Relaxed structures from a DFT study of the Σ3 (7 7 -11)/(-5 -5 13)[1-10] asymmetric tilt grain boundary in fcc Al

They can include metastable forms and reference structures, such as a clean host or a free molecule. Learned potentials proposed many of the starting structures, and made any amorphous part.

One form of the boundary (Al124), relaxed in r2SCAN:
124
Lattice="2.8246 0 0 -1.4123 20.9005 0.0063 0 -4.6033 34.1449" pbc="T T T"
Al 1.412 0 0
Al 1.412 11.637 0.269
Al 0 2.392 0.519
Al 0 14.026 0.843
Al 1.412 4.768 1.026
Al 1.412 16.408 1.429
Al 0 7.158 1.595
Al 0 18.781 1.904
Al 1.412 9.537 2.183
Al 0 0.279 2.414
Al 0 11.911 2.698
Al 1.412 2.672 2.952
Al 1.412 14.307 3.28
Al 0 5.049 3.453
Al 0 16.693 3.928
Al 1.412 7.428 4.033
Al 1.412 19.055 4.31
Al 0 9.808 4.667
Al 1.412 0.563 4.817
Al 1.412 12.163 5.103
Al 0 2.974 5.408
Al 0 14.551 5.698
Al 1.412 5.309 5.873
Al 0 7.679 6.458
Al 1.412 16.895 6.569
Al 0 19.313 6.678
Al 0 0.897 7.187
Al 1.412 10 7.258
Al 0 12.388 7.463
Al 1.412 3.185 8.016
Al 0 5.568 8.247
Al 0 15.141 8.368
Al 0 -1.065 8.965
Al 0 8.36 9.146
Al 0 17.614 9.56
Al 1.412 13.076 9.661
Al 0 1.556 9.928
Al 1.412 6.261 10.437
Al 0 10.848 10.426
Al 1.412 15.546 10.837
Al 1.412 -0.621 11.228
Al 0 4.024 11.239
Al 1.412 8.723 11.623
Al 0 13.372 12.01
Al 1.412 18.034 12.118
Al 1.412 1.858 12.408
Al 0 6.522 12.794
Al 1.412 11.162 12.972
Al 0 15.861 13.275
Al 0 -0.357 13.589
Al 1.412 4.3 13.769
Al 0 8.988 14.081
Al 1.412 13.652 14.402
Al 0 18.326 14.612
Al 0 2.115 14.871
Al 1.412 6.778 15.194
Al 0 11.449 15.447
Al 1.412 16.133 15.712
Al 1.412 -0.093 16.003
Al 0 4.577 16.243
Al 1.412 9.257 16.521
Al 0 13.926 16.831
Al 0 -2.297 17.073
Al 1.412 2.381 17.316
Al 0 7.051 17.625
Al 1.412 11.73 17.903
Al 0 16.401 18.143
Al 0 0.175 18.434
Al 1.412 4.859 18.7
Al 0 9.529 18.952
Al 1.412 14.193 19.275
Al 1.412 -2.019 19.534
Al 0 2.655 19.744
Al 1.412 7.319 20.065
Al 0 12.007 20.377
Al 1.412 16.665 20.557
Al 1.412 0.447 20.872
Al 0 5.146 21.174
Al 1.412 9.785 21.352
Al 0 14.449 21.738
Al 0 -1.727 22.028
Al 1.412 2.936 22.136
Al 0 7.585 22.523
Al 1.412 12.284 22.907
Al 0 16.928 22.919
Al 0 0.762 23.309
Al 1.412 5.46 23.72
Al 0 10.046 23.709
Al 1.412 14.751 24.219
Al 0 3.231 24.485
Al 1.412 -1.306 24.586
Al 1.412 7.947 25.001
Al 1.412 17.372 25.181
Al 1.412 1.166 25.779
Al 1.412 10.739 25.9
Al 0 13.123 26.13
Al 1.412 3.919 26.683
Al 0 6.308 26.888
Al 1.412 15.411 26.959
Al 1.412 -3.006 27.469
Al 0 -0.588 27.578
Al 1.412 8.628 27.688
Al 0 10.998 28.273
Al 1.412 1.757 28.449
Al 1.412 13.334 28.738
Al 0 4.144 29.043
Al 0 15.745 29.329
Al 1.412 6.499 29.479
Al 0 -2.747 29.837
Al 0 8.879 30.114
Al 1.412 -0.386 30.219
Al 1.412 11.258 30.693
Al 0 2.001 30.866
Al 0 13.636 31.194
Al 1.412 4.396 31.449
Al 1.412 16.029 31.733
Al 0 6.771 31.964
Al 1.412 -2.473 32.243
Al 1.412 9.15 32.551
Al 0 -0.101 32.717
Al 0 11.539 33.12
Al 1.412 2.282 33.304
Al 1.412 13.915 33.627
Al 0 4.671 33.878

One form of the boundary (Al129), relaxed in r2SCAN:
129
Lattice="2.8246 0 0 -1.4123 20.9005 -0.0043 0 -3.9758 35.2625" pbc="T T T"
Al -0.706 16.283 0.143
Al 0.706 7.011 0.434
Al 0.706 18.651 0.625
Al 2.118 9.406 1.003
Al 0.706 0.151 1.213
Al 0.706 11.786 1.406
Al 2.118 2.539 1.812
Al -0.706 14.199 1.994
Al 0.706 4.901 2.28
Al 0.706 16.577 2.6
Al 2.118 7.308 2.858
Al -0.706 18.939 3.018
Al 0.706 9.695 3.459
Al 2.118 0.451 3.638
Al -0.706 12.073 3.772
Al 0.706 2.802 4.313
Al 0.706 14.506 4.423
Al 2.118 5.167 4.655
Al -0.706 16.86 5.163
Al 0.706 7.583 5.28
Al 0.706 19.217 5.359
Al -0.706 9.936 6.024
Al 0.706 0.665 6.088
Al 0.706 12.326 6.075
Al 2.118 2.999 6.94
Al -0.706 14.671 6.872
Al 0.706 5.381 6.976
Al 2.118 7.696 7.72
Al -0.706 19.135 7.656
Al 0.706 16.739 8.242
Al -0.706 12.262 8.342
Al 2.118 0.653 8.481
Al 0.706 9.962 8.696
Al 2.118 5.235 9.277
Al -0.706 14.604 9.61
Al 0.706 2.826 9.774
Al 0.706 19.198 9.969
Al 0.706 7.637 10.117
Al 0.706 12.253 10.683
Al -0.706 17.004 10.864
Al 2.118 0.761 11.195
Al -0.706 9.892 11.381
Al 0.706 5.348 11.601
Al 0.706 14.779 11.988
Al -0.706 19.463 12.32
Al 2.118 3.177 12.458
Al 0.706 7.85 12.807
Al -0.706 12.538 13.037
Al 0.706 17.244 13.315
Al 0.706 1.028 13.619
Al 2.118 5.68 13.955
Al 0.706 10.342 13.987
Al -0.706 15.033 14.392
Al 2.118 -1.169 14.711
Al 0.706 3.487 14.942
Al 2.118 8.177 15.203
Al 0.706 12.831 15.45
Al -0.706 17.521 15.739
Al 2.118 1.312 16.042
Al 0.706 5.984 16.346
Al -0.706 10.64 16.477
Al 0.706 15.317 16.804
Al 0.706 -0.888 17.112
Al 2.118 3.793 17.387
Al 0.706 8.459 17.631
Al -0.706 13.124 17.875
Al 0.706 17.805 18.149
Al 0.706 1.6 18.458
Al 2.118 6.277 18.784
Al 0.706 10.933 18.916
Al -0.706 15.606 19.219
Al 2.118 -0.604 19.522
Al 0.706 4.087 19.811
Al -0.706 8.741 20.059
Al 0.706 13.43 20.32
Al -0.706 18.087 20.551
Al 2.118 1.884 20.869
Al 0.706 6.575 21.275
Al -0.706 11.237 21.307
Al 0.706 15.889 21.642
Al 0.706 -0.327 21.947
Al 2.118 4.379 22.225
Al 0.706 9.068 22.455
Al -0.706 13.74 22.804
Al 2.118 -2.546 22.942
Al 0.706 2.139 23.273
Al 0.706 11.569 23.66
Al 2.118 7.025 23.88
Al -0.706 16.156 24.066
Al 2.118 -0.087 24.397
Al 0.706 4.664 24.579
Al 0.706 9.28 25.145
Al 0.706 -2.281 25.293
Al 0.706 14.091 25.488
Al 2.118 2.313 25.652
Al -0.706 11.682 25.984
Al 0.706 6.955 26.565
Al -0.706 16.265 26.781
Al 2.118 4.655 26.919
Al 0.706 0.178 27.02
Al -0.706 9.222 27.541
Al 2.118 -2.218 27.606
Al 0.706 11.536 28.286
Al -0.706 13.919 28.322
Al 2.118 2.246 28.39
Al 0.706 4.591 29.187
Al 2.118 6.981 29.237
Al 0.706 16.253 29.174
Al 0.706 -2.3 29.903
Al 0.706 9.334 29.982
Al 2.118 0.058 30.099
Al -0.706 11.75 30.607
Al 0.706 2.412 30.839
Al 0.706 14.116 30.949
Al 2.118 4.844 31.49
Al -0.706 16.466 31.624
Al 0.706 7.222 31.802
Al 2.118 -2.021 32.244
Al -0.706 9.61 32.404
Al 0.706 0.34 32.662
Al 0.706 12.016 32.982
Al 2.118 2.718 33.268
Al -0.706 14.379 33.45
Al 0.706 5.131 33.856
Al 0.706 16.766 34.048
Al -0.706 7.512 34.259
Al 0.706 -1.734 34.637
Al 0.706 9.906 34.828
Al 2.118 0.635 35.118
